Relaxed structures from a DFT study of these cases:
- an inhibitor layer of (diethylamino)trimethylsilane (bound by SiMe3(NEt2) → SiC7H18N* + ½ H2) on bare Ru(0001)
- a full inhibitor layer of (diethylamino)trimethylsilane (bound by SiMe3(NEt2) → SiC7H18N* + ½ H2) on bare Ru(0001)

They can include metastable forms and reference structures, such as a clean host or a free molecule. Learned potentials proposed many of the starting structures, and made any amorphous part.

A slab (C14H36N2Ru100Si2), relaxed in r2SCAN+rVV10 with the first 50 atoms held:
154
Lattice="13.485 0 0 -6.7425 11.6784 0 0 0 25" pbc="T T F"
Ru 0 1.557 6
Ru 2.697 1.557 6
Ru 5.394 1.557 6
Ru 8.091 1.557 6
Ru 10.788 1.557 6
Ru -1.349 3.893 6
Ru 1.348 3.893 6
Ru 4.045 3.893 6
Ru 6.742 3.893 6
Ru 9.439 3.893 6
Ru -2.697 6.229 6
Ru 0 6.229 6
Ru 2.697 6.229 6
Ru 5.394 6.229 6
Ru 8.091 6.229 6
Ru -4.046 8.564 6
Ru -1.349 8.564 6
Ru 1.348 8.564 6
Ru 4.045 8.564 6
Ru 6.742 8.564 6
Ru -5.394 10.9 6
Ru -2.697 10.9 6
Ru 0 10.9 6
Ru 2.697 10.9 6
Ru 5.394 10.9 6
Ru 1.348 0.779 8.126
Ru 4.045 0.779 8.126
Ru 6.742 0.779 8.126
Ru 9.439 0.779 8.126
Ru 12.136 0.779 8.126
Ru 0 3.114 8.126
Ru 2.697 3.114 8.126
Ru 5.394 3.114 8.126
Ru 8.091 3.114 8.126
Ru 10.788 3.114 8.126
Ru -1.349 5.45 8.126
Ru 1.348 5.45 8.126
Ru 4.045 5.45 8.126
Ru 6.742 5.45 8.126
Ru 9.439 5.45 8.126
Ru -2.697 7.786 8.126
Ru 0 7.786 8.126
Ru 2.697 7.786 8.126
Ru 5.394 7.786 8.126
Ru 8.091 7.786 8.126
Ru -4.046 10.121 8.126
Ru -1.349 10.121 8.126
Ru 1.348 10.121 8.126
Ru 4.045 10.121 8.126
Ru 6.742 10.121 8.126
Ru -0.001 1.57 10.246
Ru -1.349 3.892 10.25
Ru 4.047 3.888 10.247
Ru 9.441 3.895 10.25
Ru 2.685 6.23 10.249
Ru 5.402 6.223 10.247
Ru 1.339 8.566 10.223
Ru 4.034 8.57 10.249
Ru 6.75 8.559 10.243
Ru -0.004 10.903 10.249
Ru 2.704 1.566 10.257
Ru 5.402 1.561 10.262
Ru 8.093 1.554 10.253
Ru 10.782 1.562 10.261
Ru 1.348 3.902 10.258
Ru 6.74 3.89 10.251
Ru -2.693 6.226 10.257
Ru 0.011 6.231 10.263
Ru 8.095 6.227 10.253
Ru -4.051 8.57 10.261
Ru -1.351 8.568 10.253
Ru -5.384 10.89 10.255
Ru -2.704 10.895 10.265
Ru 2.699 10.901 10.25
Ru 5.396 10.885 10.256
Ru 1.321 0.801 12.293
Ru 4.071 0.794 12.32
Ru 6.766 0.772 12.3
Ru 9.436 0.775 12.306
Ru 12.122 0.77 12.313
Ru -0.036 3.13 12.285
Ru 2.705 3.112 12.297
Ru 5.412 3.115 12.3
Ru 8.084 3.12 12.308
Ru 10.78 3.121 12.308
Ru -1.36 5.448 12.298
Ru 6.785 5.435 12.301
Ru 9.438 5.438 12.3
Ru 4.075 5.466 12.298
Ru -2.679 7.774 12.298
Ru -0.004 7.812 12.289
Ru 2.737 7.762 12.328
Ru 5.392 7.802 12.298
Ru 8.075 7.764 12.288
Ru -1.307 10.111 12.289
Ru 1.355 10.13 12.298
Ru 4.011 10.142 12.301
Ru 6.758 10.171 12.343
Ru 1.33 5.438 12.396
Ru -4.022 10.085 12.404
C 3.756 6.953 14.05
C -6.523 11.503 14.057
H 0.952 0.718 14.16
H 4.158 5.879 14.182
H 4.555 0.638 14.275
H 12.767 0.251 14.485
H 1.783 3.352 14.451
H 4.583 7.552 14.485
H -2.883 8.167 14.489
H -0.576 6.023 14.618
H 8.861 7.861 14.598
N -4.066 9.888 14.772
N 1.404 5.379 14.852
H 0.316 8.313 14.914
H 2.909 0.927 14.964
H -0.396 4.328 15.012
H 3.187 4.271 14.98
H 6.725 8.068 15.035
C -3.809 8.444 15.041
C 3.869 0.446 15.137
H 1.784 9.243 15.129
H -2.022 10.164 15.117
C 2.124 4.118 15.18
C -0.024 5.327 15.268
Si 2.347 6.859 15.292
Si -5.75 10.364 15.323
C -2.96 10.643 15.434
C 1.247 8.359 15.489
C 6.652 8.898 15.739
H 5.62 9.266 15.694
H 4.369 0.969 15.957
H -3.64 6.926 16.527
C -3.615 8.017 16.493
H 1.001 8.518 16.544
H -3.041 10.507 16.517
C 1.95 3.517 16.57
H 2.641 2.676 16.655
H 0.942 3.131 16.726
C -0.375 5.667 16.715
H -1.457 5.567 16.826
H 6.833 8.53 16.752
H 1.706 0.55 16.883
H -2.655 8.34 16.897
H 3.903 5.815 16.974
C 3.187 6.64 16.962
H -0.116 6.696 16.962
C -5.597 11.297 16.951
H -4.408 8.388 17.144
H 3.749 7.557 17.168
H -6.61 11.55 17.28
H 2.187 4.22 17.368
H 0.096 5.011 17.444
H -5.146 10.685 17.737
H 2.478 6.501 17.783
